Trigonal Co3AgAu2Sb6 from first principles

This crystal was derived from CoPdSb2 (P-3m1; itself a constructed crystal) by replacing 33.3% of the Pd by Ag in an ordered pattern, then replacing Pd by Au.

How was it computed?
We optimised the atoms and lattice with plane-wave r2SCAN in our DFT code, keeping the symmetry. We then ran the hybrid HSE06 (our DFT code) on the result. For comparison we relaxed it with PBEsol (our DFT code) and the machine-learned potential PET-OMat-S.

Computing times, on virtual CPUs of a shared AMD EPYC server
Method | k-points | One run
r2SCAN (our DFT code) | 5×5×5 | 80 s on 1 CPU
r2SCAN (VASP) | 5×5×5 | not given
PBEsol (our DFT code) | 5×5×5 | 51 s on 1 CPU
OFR2 (VASP) | 5×5×5 | not given
r2SCAN+rVV10 (our DFT code) | 5×5×5 | 53 s on 1 CPU
HSE06 (our DFT code) | 5×5×5 | 2.6 min on 8 CPUs
PET-OMat-S | n/a | under 1 s on 1 CPU
PBEsol+DMFT (w2dynamics) | 6×6×6 | not given
One run is the wall time to compute the 12-atom cell from scratch, at fixed geometry with those k-points, plus any analysis of its bands, orbitals and charges, which differs between methods. DMFT's k-points and times are for primitive cells, which can have fewer atoms, and one run covers its bands and all the iterations of its loop.

The properties listed below are for a state with no moment on Co. HSE06 tends to make a metal's bands too wide and its moments too large, so a GGA is often nearer to measurement. The density of states is a broadened average over interpolated bands, and can be 20% or more from the value at the Fermi level itself.

Where are the atoms?
The crystal is trigonal (R-3). Its primitive cell in extended XYZ format, in Å:
12
Lattice="-2.0519 -3.554 5.4462 4.1038 0 5.4462 -2.0519 3.554 5.4462" pbc="T T T"
Co 0 0 0.009
Co 0 0 5.438
Co 0 0 10.892
Ag 0 0 2.723
Au 0 0 8.171
Au 0 0 13.614
Sb -2.048 -1.175 6.52
Sb 0.006 2.361 6.52
Sb 2.042 -1.186 6.52
Sb 0.01 -2.368 9.819
Sb 2.046 1.193 9.819
Sb -2.056 1.175 9.819

What does the calculation predict?
Property | r2SCAN | HSE06 | PBEsol | PET-OMat-S
Formation energy (eV/atom) | 0.011 | n/a | −0.091 | −0.095
Volume per atom (Å³) | 19.86 | n/a | 19.40 | 20.32
Bulk modulus (GPa) | n/a | n/a | n/a | 92
Density of states within 0.4 eV of E_F (states/eV per atom) | 0.62 | 0.43 | 0.65 | n/a

It has no band gap in r2SCAN. It has none in HSE06 either. Dynamical mean-field theory (PBEsol+DMFT in w2dynamics; U = 7.3 eV and J = 0.88 eV on Co d; a static U of 2 eV on Sb p) describes the paramagnet at 600 K. Such results depend on U and J, and some true Mott insulators stay metals. The paramagnet is a Fermi liquid. It has a mass enhancement of 1.3 and no large unscreened d moment.

What is known of its stability?
At 0 K, PET-OMat-S finds no imaginary vibration at the zone centre.